Relaxed structures: BaTlO6I

In BaTlO6I, every Ba atom was replaced by Ca or Sr. Each began in the structure of BaTlO6I, and the atoms and the lattice relaxed within its symmetry.

BaTlO6I (P312), relaxed in HSE06 (VASP):
{"group": "P312", "cell": {"a": 5.55, "c": 5.603}, "sites": [["Ba", "1f", "2/3", "1/3", 0.5], ["I", "1a", 0, 0, 0], ["O", "6l", 0.0174, 0.2838, 0.8059], ["Tl", "1c", "1/3", "2/3", 0]]}

BaTlO6I (P312), relaxed in PBEsol (VASP):
{"group": "P312", "cell": {"a": 5.571, "c": 5.549}, "sites": [["Ba", "1f", "2/3", "1/3", 0.5], ["I", "1a", 0, 0, 0], ["O", "6l", 0.0169, 0.2858, 0.7997], ["Tl", "1c", "1/3", "2/3", 0]]}

BaTlO6I (P312), relaxed in r2SCAN-L (VASP):
{"group": "P312", "cell": {"a": 5.599, "c": 5.561}, "sites": [["Ba", "1f", "2/3", "1/3", 0.5], ["I", "1a", 0, 0, 0], ["O", "6l", 0.017, 0.2844, 0.8004], ["Tl", "1c", "1/3", "2/3", 0]]}

BaTlO6I (P312), relaxed in rSCAN (VASP):
{"group": "P312", "cell": {"a": 5.567, "c": 5.58}, "sites": [["Ba", "1f", "2/3", "1/3", 0.5], ["I", "1a", 0, 0, 0], ["O", "6l", 0.017, 0.284, 0.8032], ["Tl", "1c", "1/3", "2/3", 0]]}

CaTlO6I (P312), relaxed in HSE06 (VASP):
{"group": "P312", "cell": {"a": 5.455, "c": 4.932}, "sites": [["Ca", "1f", "2/3", "1/3", 0.5], ["I", "1a", 0, 0, 0], ["O", "6l", 0.0037, 0.2839, 0.7831], ["Tl", "1c", "1/3", "2/3", 0]]}

CaTlO6I (P312), relaxed in PBEsol (VASP):
{"group": "P312", "cell": {"a": 5.474, "c": 4.891}, "sites": [["Ca", "1f", "2/3", "1/3", 0.5], ["I", "1a", 0, 0, 0], ["O", "6l", 0.0026, 0.2859, 0.7768], ["Tl", "1c", "1/3", "2/3", 0]]}

CaTlO6I (P312), relaxed in r2SCAN-L (VASP):
{"group": "P312", "cell": {"a": 5.495, "c": 4.88}, "sites": [["Ca", "1f", "2/3", "1/3", 0.5], ["I", "1a", 0, 0, 0], ["O", "6l", 0.0016, 0.2845, 0.7768], ["Tl", "1c", "1/3", "2/3", 0]]}

CaTlO6I (P312), relaxed in rSCAN (VASP):
{"group": "P312", "cell": {"a": 5.47, "c": 4.881}, "sites": [["Ca", "1f", "2/3", "1/3", 0.5], ["I", "1a", 0, 0, 0], ["O", "6l", 0.0025, 0.284, 0.779], ["Tl", "1c", "1/3", "2/3", 0]]}

SrTlO6I (P312), relaxed in HSE06 (VASP):
{"group": "P312", "cell": {"a": 5.507, "c": 5.238}, "sites": [["I", "1a", 0, 0, 0], ["O", "6l", 0.011, 0.2838, 0.7941], ["Sr", "1f", "2/3", "1/3", 0.5], ["Tl", "1c", "1/3", "2/3", 0]]}

SrTlO6I (P312), relaxed in PBEsol (VASP):
{"group": "P312", "cell": {"a": 5.529, "c": 5.197}, "sites": [["I", "1a", 0, 0, 0], ["O", "6l", 0.0106, 0.2858, 0.7881], ["Sr", "1f", "2/3", "1/3", 0.5], ["Tl", "1c", "1/3", "2/3", 0]]}

SrTlO6I (P312), relaxed in r2SCAN-L (VASP):
{"group": "P312", "cell": {"a": 5.555, "c": 5.193}, "sites": [["I", "1a", 0, 0, 0], ["O", "6l", 0.0102, 0.2844, 0.7883], ["Sr", "1f", "2/3", "1/3", 0.5], ["Tl", "1c", "1/3", "2/3", 0]]}

SrTlO6I (P312), relaxed in rSCAN (VASP):
{"group": "P312", "cell": {"a": 5.524, "c": 5.195}, "sites": [["I", "1a", 0, 0, 0], ["O", "6l", 0.0103, 0.2839, 0.7906], ["Sr", "1f", "2/3", "1/3", 0.5], ["Tl", "1c", "1/3", "2/3", 0]]}

CaTlO6I (P312), held on the lattice of BaTlO6I, relaxed in HSE06 (VASP):
{"group": "P312", "cell": {"a": 5.548, "c": 5.601}, "sites": [["Ca", "1f", "2/3", "1/3", 0.5], ["I", "1a", 0, 0, 0], ["O", "6l", 0.0072, 0.2826, 0.8047], ["Tl", "1c", "1/3", "2/3", 0]]}

CaTlO6I (P312), held on the lattice of BaTlO6I, relaxed in PBEsol (VASP):
{"group": "P312", "cell": {"a": 5.571, "c": 5.549}, "sites": [["Ca", "1f", "2/3", "1/3", 0.5], ["I", "1a", 0, 0, 0], ["O", "6l", 0.0055, 0.2845, 0.7988], ["Tl", "1c", "1/3", "2/3", 0]]}

CaTlO6I (P312), held on the lattice of BaTlO6I, relaxed in r2SCAN-L (VASP):
{"group": "P312", "cell": {"a": 5.599, "c": 5.561}, "sites": [["Ca", "1f", "2/3", "1/3", 0.5], ["I", "1a", 0, 0, 0], ["O", "6l", 0.0043, 0.2829, 0.7993], ["Tl", "1c", "1/3", "2/3", 0]]}

CaTlO6I (P312), held on the lattice of BaTlO6I, relaxed in rSCAN (VASP):
{"group": "P312", "cell": {"a": 5.567, "c": 5.58}, "sites": [["Ca", "1f", "2/3", "1/3", 0.5], ["I", "1a", 0, 0, 0], ["O", "6l", 0.0054, 0.2826, 0.8021], ["Tl", "1c", "1/3", "2/3", 0]]}
